Relaxed point defects in SiO2 (C2/c)

Each is one defect in a periodic cell, named by the atoms that it adds and removes. Nearby atoms may have rearranged, and its site needn't be the most stable one. Unless it was free, the lattice is the bulk crystal's, which may come from another functional.

One interstitial Se atom (O48SeSi24, charge -2), loosely relaxed in r2SCAN:
73
Lattice="0 -9.7343 0 5.4785 -4.8672 -6.7682 8.3071 0 6.8049" pbc="T T T"
O 5.364 -8.758 -5.467
O 5.304 -13.449 -5.425
Si 4.086 -4.705 -5.012
O 7.711 -14.267 -4.681
O 7.766 -9.415 -4.5
Si 8.156 -6.047 -4.372
Si 8.191 -10.972 -4.337
O 4.542 -10.643 -3.846
O 4.624 -5.692 -3.833
O 7.761 -11.413 -2.873
O 7.88 -6.392 -2.827
O 9.605 -12.978 -2.518
Si 4.127 -11.011 -2.33
Si 4.139 -6.094 -2.348
O 9.433 -8.397 -2.188
O 2.564 -5.84 -2.178
O 2.564 -10.742 -2.119
O 4.453 -7.661 -2.107
O 4.485 -2.812 -2.036
Si 8.2 -7.494 -1.659
Si 1.446 -4.781 -1.663
Si 8.33 -12.392 -1.639
O 6.9 -8.448 -1.542
O 6.951 -3.527 -1.443
O 4.929 -10.096 -1.261
O 11.793 -7.548 -1.23
O 4.973 -5.243 -1.247
Si 12.381 -10.882 -1.09
Si 5.367 -8.553 -1.1
Si 12.296 -6.028 -1.022
Si 5.419 -3.702 -1.048
O 8.641 -11.222 -0.523
O 1.723 -8.882 -0.465
O 8.555 -6.867 -0.273
O 1.99 -4.143 -0.275
Se 9.446 -4.201 0.058
O 5.101 -8.083 0.412
O 11.997 -10.605 0.459
O 12.066 -5.65 0.523
O 5.12 -3.266 0.478
Si 8.335 -10.927 1.036
Si 1.406 -8.461 1.061
O 6.727 -11.047 1.234
O 6.722 -6.109 1.178
Si 8.376 -5.906 1.152
Si 1.482 -3.69 1.171
O 8.759 -9.396 1.278
O 1.879 -6.941 1.296
O 1.809 -2.13 1.415
Si 5.579 -7.111 1.627
Si 12.417 -9.694 1.723
Si 5.517 -2.263 1.678
O 4.244 -1.34 2.046
O 9.288 -6.971 2.057
O 4.289 -6.257 2.111
O 9.094 -11.781 2.181
O 11.185 -8.767 2.151
Si 9.594 -8.494 2.319
O 11.171 -3.851 2.352
O 8.375 -4.807 2.478
Si 9.507 -3.625 2.479
O 6.168 -8.083 2.791
O 5.952 -3.122 2.962
O 9.199 -8.889 3.845
O 9.528 -3.543 4.17
Si 5.703 -8.445 4.299
Si 5.55 -3.601 4.44
O 6.078 -0.256 4.615
O 5.988 -5.125 4.692
Si 9.622 -9.822 5.081
O 6.572 -7.556 5.349
O 8.456 -5.686 5.486
O 8.406 -1.049 5.496

One interstitial Se atom (O48SeSi24), loosely relaxed in r2SCAN:
73
Lattice="0 -9.7343 0 5.4785 -4.8672 -6.7682 8.3071 0 6.8049" pbc="T T T"
O 5.049 -4.48 -5.86
O 5.387 -8.557 -5.408
Se 5.333 -12.602 -5.034
Si 4.103 -9.432 -4.981
O 7.88 -9.312 -4.769
Si 8.266 -6.03 -4.453
O 4.429 -6.054 -3.82
O 4.59 -10.352 -3.728
O 7.864 -11.306 -3.074
O 7.809 -6.473 -2.964
Si 4.133 -10.868 -2.253
Si 4.072 -6.166 -2.25
O 9.431 -8.437 -2.22
O 9.506 -13.172 -2.139
O 2.541 -10.717 -2.118
O 2.497 -5.898 -2.073
O 4.48 -2.692 -2.087
Si 8.245 -12.23 -1.792
O 4.441 -7.657 -1.792
Si 8.24 -7.453 -1.748
O 6.975 -3.428 -1.46
O 4.975 -5.15 -1.377
O 6.961 -8.318 -1.263
O 4.978 -10.075 -1.114
Si 5.406 -3.618 -1.144
O 11.814 -12.467 -1.006
Si 12.267 -6.228 -1.032
Si 12.246 -10.913 -0.89
Si 5.411 -8.537 -0.852
O 8.636 -11.292 -0.531
O 1.812 -8.872 -0.483
O 8.799 -6.56 -0.521
O 1.715 -3.941 -0.528
O 5.117 -3.215 0.383
O 11.7 -6.238 0.498
O 11.872 -10.285 0.556
O 5.155 -8.195 0.707
Si 8.415 -10.964 1.033
Si 1.844 -8.282 1.007
O 2.605 -6.859 1.016
Si 8.396 -6.108 0.969
Si 1.481 -3.536 1.01
O 6.824 -6.294 1.163
O 8.712 -4.543 1.178
O 1.943 -2.008 1.219
O 8.845 -9.433 1.319
O 6.855 -11.172 1.382
Si 12.173 -5.278 1.701
Si 5.575 -2.374 1.672
Si 5.663 -7.153 1.843
O 9.335 -11.904 1.992
O 2.512 -9.332 2.047
O 9.163 -6.956 2.118
O 11.078 -4.192 2.166
O 4.37 -1.425 2.16
O 11.167 -8.56 2.347
O 4.585 -6.045 2.325
Si 2.984 -5.919 2.282
Si 9.542 -3.737 2.309
Si 9.557 -8.489 2.432
O 5.94 -3.457 2.806
O 6.16 -8.004 3.123
O 9.076 -4.087 3.813
O 9.078 -8.918 3.913
Si 5.542 -3.788 4.328
Si 5.633 -8.472 4.583
O 5.918 -5.3 4.717
O 5.993 -0.287 4.826
Si 9.561 -4.945 5.1
Si 9.576 -9.841 5.154
O 6.452 -2.851 5.264
O 8.345 -5.872 5.598
O 8.383 -1.112 5.575

One interstitial Se atom (O48SeSi24, charge +2), loosely relaxed in r2SCAN:
73
Lattice="0 -9.7343 0 5.4785 -4.8672 -6.7682 8.3071 0 6.8049" pbc="T T T"
O 5.35 -8.713 -5.54
O 5.359 -13.422 -5.373
Si 4.125 -9.616 -5.022
Si 4.16 -4.632 -4.916
O 7.765 -14.302 -4.719
O 7.751 -9.316 -4.551
Si 8.202 -6.105 -4.52
Si 8.212 -10.833 -4.317
O 4.586 -5.843 -3.968
O 4.547 -10.506 -3.751
O 7.853 -6.534 -3.001
O 7.825 -11.193 -2.768
O 9.447 -13.196 -2.591
Si 4.188 -6.211 -2.425
Si 4.199 -10.936 -2.231
O 4.654 -7.726 -2.191
O 2.588 -6.083 -2.201
O 9.522 -8.385 -2.076
O 2.604 -10.781 -1.98
O 4.63 -2.742 -2.034
Si 8.239 -12.418 -1.832
Si 8.278 -7.418 -1.727
Si 1.371 -9.804 -1.641
Si 1.374 -5.223 -1.595
O 4.973 -5.252 -1.383
O 7.035 -3.626 -1.384
O 11.627 -12.427 -1.314
O 5.037 -10.059 -1.152
O 7.057 -8.327 -1.206
O 11.807 -7.442 -1.152
Si 12.3 -5.925 -1.051
Si 5.434 -3.744 -1.063
Si 5.462 -8.509 -1.027
Si 12.332 -10.93 -0.949
O 1.76 -8.756 -0.475
O 8.749 -6.403 -0.526
O 1.879 -4.286 -0.391
O 8.917 -11.875 -0.343
Se 10.346 -13.385 0.027
O 5.049 -7.903 0.416
O 11.792 -5.19 0.413
O 5.167 -3.402 0.492
O 11.954 -10.626 0.579
Si 8.373 -6.108 1.004
Si 1.467 -3.67 1.048
O 6.82 -11.208 1.142
Si 8.409 -11.116 1.119
Si 1.481 -8.43 1.082
O 8.923 -9.607 1.206
O 6.783 -5.989 1.199
O 1.898 -2.122 1.166
O 1.935 -6.923 1.418
O 9.067 -4.608 1.377
Si 5.549 -6.961 1.617
Si 5.554 -2.359 1.663
O 9.058 -7.118 2.038
O 4.321 -1.382 2.004
O 11.195 -8.643 2.138
O 4.331 -6.103 2.22
O 9.112 -11.956 2.319
Si 9.598 -8.614 2.32
O 11.257 -3.853 2.646
Si 9.646 -3.694 2.69
O 6.167 -7.938 2.777
O 6.042 -3.135 3
O 9.191 -9.034 3.822
Si 5.581 -8.485 4.143
O 9.061 -4.243 4.055
Si 5.639 -3.556 4.503
O 6.109 -0.222 4.519
O 6.171 -5.057 4.779
O 8.443 -6.19 5.628
O 8.411 -0.95 5.687

One interstitial Se atom (O48SeSi24, charge +4), loosely relaxed in r2SCAN:
73
Lattice="0 -9.7343 0 5.4785 -4.8672 -6.7682 8.3071 0 6.8049" pbc="T T T"
O 5.152 -13.46 -5.371
O 5.533 -8.65 -5.232
Si 4.162 -9.364 -5.079
Si 4.229 -5.087 -4.947
O 7.648 -14.204 -4.672
Si 8.186 -10.982 -4.489
Si 8.25 -5.965 -4.411
O 4.215 -10.831 -4.118
O 4.73 -5.751 -3.624
O 7.73 -11.406 -3.005
O 7.808 -6.405 -2.933
Si 4.131 -11.06 -2.334
Si 11.015 -13.437 -2.199
O 9.445 -8.352 -2.185
O 2.592 -5.829 -2.188
O 4.542 -2.861 -2.209
O 9.438 -13.273 -2.081
O 2.599 -10.748 -2.1
Si 4.183 -6.095 -2.108
Si 8.191 -12.3 -1.753
O 4.467 -7.634 -1.793
O 11.477 -5.164 -1.763
Si 8.245 -7.382 -1.73
O 5.144 -10.096 -1.594
O 7.017 -8.32 -1.303
O 11.878 -7.753 -1.28
O 6.973 -3.487 -1.262
O 11.76 -12.392 -1.019
Si 5.481 -8.613 -0.995
Si 12.377 -6.252 -0.991
O 4.916 -5.147 -1.037
Si 5.397 -3.61 -0.998
O 8.71 -11.291 -0.582
O 1.538 -8.925 -0.46
O 8.739 -6.491 -0.47
O 1.72 -4.014 -0.464
O 12.043 -10.34 0.393
O 5.039 -2.889 0.393
O 5.245 -8.525 0.603
O 12.255 -6.021 0.626
Si 8.475 -10.861 0.924
Si 1.39 -8.431 1.039
Si 8.259 -6.131 1.011
Si 1.634 -3.591 1.083
O 9.044 -9.405 1.233
O 1.677 -6.871 1.228
O 6.706 -6.403 1.245
O 2.048 -2.052 1.25
Se 11.793 -12.107 1.308
O 8.585 -4.54 1.275
O 6.997 -11.099 1.454
Si 5.547 -7.406 1.746
Si 5.573 -2.131 1.713
O 9.642 -11.908 1.795
O 4.22 -6.551 2.017
O 2.515 -4.535 2.036
O 9.176 -6.906 2.119
O 11.158 -4.077 2.075
O 11.269 -8.497 2.247
O 4.389 -1.136 2.204
Si 9.472 -3.769 2.319
Si 9.63 -8.421 2.383
O 5.964 -3.188 2.868
O 6.077 -8.099 3.135
O 9.198 -8.935 3.835
O 9.213 -3.93 3.861
Si 5.525 -3.645 4.333
O 5.921 -5.223 4.497
Si 9.595 -9.883 5.075
Si 9.668 -4.924 5.084
O 8.408 -5.914 5.365
O 8.439 -1.218 5.376
Si 6.839 -5.982 5.519

One interstitial Se atom (O48SeSi24, charge -1, atomic moments summing to 0.7 μB), loosely relaxed in r2SCAN:
73
Lattice="0 -9.7343 0 5.4785 -4.8672 -6.7682 8.3071 0 6.8049" pbc="T T T"
O 5.358 -8.704 -5.455
O 5.29 -13.435 -5.397
Si 4.086 -4.716 -5.022
O 7.699 -14.245 -4.608
O 7.767 -9.392 -4.496
Si 8.198 -10.946 -4.367
Si 8.183 -6.024 -4.339
O 4.516 -10.597 -3.846
O 4.591 -5.688 -3.829
O 7.78 -11.364 -2.891
O 7.94 -6.413 -2.792
O 9.604 -12.983 -2.495
Si 4.108 -11.006 -2.339
Si 4.155 -6.096 -2.33
O 9.443 -8.495 -2.217
O 2.535 -10.771 -2.14
O 4.467 -7.659 -2.096
O 2.578 -5.842 -2.143
O 4.459 -2.819 -2.078
Si 8.307 -12.343 -1.68
Si 8.215 -7.589 -1.688
O 6.896 -8.507 -1.578
Si 1.448 -4.85 -1.568
O 12.006 -12.419 -1.361
O 6.934 -3.461 -1.447
O 4.895 -10.111 -1.246
O 11.75 -7.537 -1.247
O 4.993 -5.227 -1.249
Si 5.368 -8.577 -1.102
Si 5.401 -3.673 -1.063
Si 12.375 -10.882 -1.049
Si 12.291 -6.033 -1.04
O 8.682 -11.259 -0.507
O 1.722 -8.94 -0.413
O 8.586 -7.035 -0.259
O 1.99 -4.118 -0.244
Se 9.384 -4.396 -0.129
O 5.135 -8.102 0.415
O 11.954 -10.526 0.469
O 12.061 -5.639 0.503
O 5.101 -3.219 0.456
Si 8.364 -10.919 1.038
Si 1.403 -8.466 1.098
O 6.725 -6.1 1.137
Si 8.367 -6.002 1.063
Si 1.477 -3.647 1.2
O 6.769 -11.06 1.256
O 8.788 -9.401 1.319
O 1.881 -6.939 1.291
O 1.827 -2.096 1.441
Si 5.582 -7.102 1.611
Si 12.398 -9.624 1.738
Si 5.52 -2.244 1.673
O 9.184 -11.817 2.114
O 9.193 -6.94 2.148
O 4.297 -6.243 2.088
O 8.421 -4.633 2.148
O 4.27 -1.296 2.06
O 11.181 -8.672 2.172
O 11.114 -3.883 2.291
Si 9.584 -8.466 2.367
Si 9.545 -3.579 2.62
O 6.189 -8.029 2.803
O 5.957 -3.13 2.941
O 9.2 -8.868 3.891
O 9.423 -3.64 4.234
Si 5.718 -8.416 4.295
Si 5.563 -3.624 4.414
O 6.085 -5.124 4.649
O 6.068 -0.233 4.618
Si 9.618 -9.835 5.107
O 8.397 -1.082 5.466
O 8.476 -5.774 5.559

One interstitial Se atom (O48SeSi24, charge +1, atomic moments summing to 0.7 μB), loosely relaxed in r2SCAN:
73
Lattice="0 -9.7343 0 5.4785 -4.8672 -6.7682 8.3071 0 6.8049" pbc="T T T"
Si 6.862 -13.394 -5.62
O 5.417 -8.428 -5.637
O 5.252 -13.6 -5.401
Si 4.235 -9.303 -5.034
O 7.711 -9.379 -4.661
O 7.671 -14.279 -4.53
Si 8.132 -10.915 -4.384
Si 8.187 -6.065 -4.392
O 4.568 -5.866 -3.869
O 4.767 -10.18 -3.786
O 7.757 -6.646 -2.948
O 7.861 -11.291 -2.841
Si 4.275 -10.875 -2.384
Si 4.239 -6.171 -2.315
O 4.677 -2.707 -2.29
O 9.532 -8.466 -2.171
O 9.524 -13.238 -2.099
O 2.684 -10.714 -2.149
O 2.638 -6.058 -2.122
O 4.721 -7.674 -2.04
Si 8.28 -12.31 -1.658
Si 8.287 -7.546 -1.715
Si 1.417 -9.846 -1.647
Si 1.437 -5.122 -1.631
O 11.921 -7.605 -1.364
O 11.952 -12.426 -1.309
O 4.976 -5.132 -1.329
O 7.018 -3.503 -1.288
O 5.077 -10.135 -1.197
O 7.089 -8.467 -1.155
Si 12.37 -6.089 -1.076
Si 5.415 -3.592 -1.128
Si 5.494 -8.603 -0.96
O 8.776 -6.578 -0.513
O 1.941 -4.092 -0.502
O 8.739 -11.462 -0.357
O 1.785 -8.953 -0.353
O 11.934 -5.717 0.443
O 4.994 -3.085 0.352
O 12.07 -10.307 0.459
O 5.006 -8.199 0.517
Si 8.272 -6.187 0.96
Si 1.557 -3.571 0.978
Si 8.316 -11.033 1.133
O 6.677 -6.28 1.103
O 8.679 -4.653 1.248
O 2.033 -2.053 1.176
O 6.723 -11.012 1.277
Se 11.34 -11.867 1.42
O 8.955 -9.588 1.414
O 1.754 -6.98 1.403
Si 5.481 -2.24 1.645
Si 5.462 -7.173 1.67
Si 12.379 -4.917 1.754
O 9.028 -7.055 2.097
O 4.227 -6.224 2.069
O 11.225 -8.482 2.152
O 4.309 -1.29 2.208
O 11.033 -4.079 2.312
O 8.936 -2.328 2.269
Si 9.62 -8.512 2.418
Si 9.371 -3.879 2.453
O 5.964 -3.261 2.81
O 5.994 -8.026 2.928
O 9.29 -8.863 3.948
O 9.06 -4.31 3.949
Si 5.643 -3.653 4.338
Si 5.632 -8.49 4.421
O 6.187 -5.157 4.592
O 6.114 -0.273 4.644
O 8.491 -1.091 5.523
Si 6.957 -6.05 5.669
O 8.551 -6.055 5.716

One interstitial Se atom (O48SeSi24, charge +3, atomic moments summing to 0.8 μB), loosely relaxed in r2SCAN:
73
Lattice="0 -9.7343 0 5.4785 -4.8672 -6.7682 8.3071 0 6.8049" pbc="T T T"
O 5.433 -8.477 -5.589
O 5.159 -13.504 -5.288
Si 4.21 -9.296 -5.031
Si 4.201 -5.12 -5.016
O 7.751 -9.37 -4.668
O 7.661 -14.247 -4.614
Si 8.114 -10.921 -4.42
Si 8.257 -6.019 -4.442
O 4.602 -10.364 -3.86
O 4.673 -5.929 -3.756
O 7.815 -6.554 -2.991
O 7.74 -11.358 -2.918
Si 4.265 -10.894 -2.312
O 4.627 -2.733 -2.257
Si 4.171 -6.168 -2.213
O 2.567 -5.948 -2.22
O 9.476 -13.266 -2.132
O 2.69 -10.663 -2.119
O 9.439 -8.444 -2.084
O 4.51 -7.688 -1.85
Si 8.226 -12.33 -1.73
Si 8.242 -7.435 -1.714
Si 1.377 -5.015 -1.683
O 11.895 -7.693 -1.37
O 6.999 -3.534 -1.289
O 5.155 -10.127 -1.23
O 7.009 -8.307 -1.17
O 4.906 -5.133 -1.23
O 11.819 -12.453 -1.082
Si 12.329 -10.916 -1.092
Si 5.402 -3.603 -1.091
Si 5.46 -8.58 -0.882
O 8.744 -11.39 -0.501
O 8.728 -6.449 -0.521
O 1.897 -4.068 -0.505
O 1.536 -8.959 -0.394
O 5.044 -3.007 0.361
O 12.216 -5.901 0.463
O 12.017 -10.444 0.559
O 5.086 -8.327 0.661
Si 8.47 -10.959 1
Si 8.218 -6.113 0.956
Si 1.582 -3.559 0.991
Si 1.369 -8.473 1.112
O 6.645 -6.275 1.161
O 2.062 -2.039 1.164
O 9.004 -9.496 1.324
O 1.705 -6.922 1.306
O 8.573 -4.541 1.254
Se 11.681 -12.158 1.544
O 6.988 -11.237 1.498
Si 5.544 -2.252 1.692
Si 5.483 -7.215 1.766
O 9.615 -11.987 1.908
O 11.242 -8.426 2.14
O 9.072 -6.945 2.063
O 4.2 -6.309 2.096
O 11.105 -4.221 2.155
O 4.392 -1.208 2.155
Si 9.625 -8.42 2.373
Si 9.455 -3.874 2.369
O 5.841 -3.342 2.844
O 6.075 -7.957 3.084
O 9.274 -8.838 3.878
O 9.129 -4.076 3.894
Si 5.52 -3.699 4.369
Si 5.591 -8.516 4.51
O 5.982 -5.231 4.643
O 6.062 -0.289 4.774
Si 9.663 -9.848 5.077
O 8.493 -1.202 5.285
O 8.43 -5.933 5.569
Si 6.931 -1.329 5.64
